Relaxed crystal structures

SmScSb (I4/mmm), relaxed in PBE:
{"group": "I4/mmm", "cell": {"a": 4.419, "c": 16.492}, "sites": [["Sc", "4c", 0, 0.5, 0], ["Sm", "4e", 0, 0, 0.1758], ["Sb", "4e", 0, 0, 0.3718]]}

SmTe2 (I4/mmm), relaxed in PBE:
{"group": "I4/mmm", "cell": {"a": 4.476, "c": 18.268}, "sites": [["Te", "4c", 0, 0.5, 0], ["Te", "4e", 0, 0, 0.1867], ["Sm", "4e", 0, 0, 0.3627]]}

LaAsTe (I4/mmm), relaxed in PBE:
{"group": "I4/mmm", "cell": {"a": 4.264, "c": 18.812}, "sites": [["As", "4c", 0, 0.5, 0], ["Te", "4e", 0, 0, 0.1881], ["La", "4e", 0, 0, 0.373]]}

LaGeTe (I4/mmm), relaxed in PBE:
{"group": "I4/mmm", "cell": {"a": 4.398, "c": 17.769}, "sites": [["Ge", "4c", 0, 0.5, 0], ["Te", "4e", 0, 0, 0.1766], ["La", "4e", 0, 0, 0.37]]}

LaSnTe (I4/mmm), relaxed in PBE:
{"group": "I4/mmm", "cell": {"a": 4.433, "c": 19.312}, "sites": [["Sn", "4c", 0, 0.5, 0], ["Te", "4e", 0, 0, 0.1844], ["La", "4e", 0, 0, 0.3581]]}

LaScAs (I4/mmm), relaxed in PBE:
{"group": "I4/mmm", "cell": {"a": 4.333, "c": 16.08}, "sites": [["Sc", "4c", 0, 0.5, 0], ["La", "4e", 0, 0, 0.1756], ["As", "4e", 0, 0, 0.38]]}

LaPtAs (I4/mmm), relaxed in PBE:
{"group": "I4/mmm", "cell": {"a": 4.323, "c": 14.494}, "sites": [["Pt", "4c", 0, 0.5, 0], ["La", "4e", 0, 0, 0.1581], ["As", "4e", 0, 0, 0.3827]]}
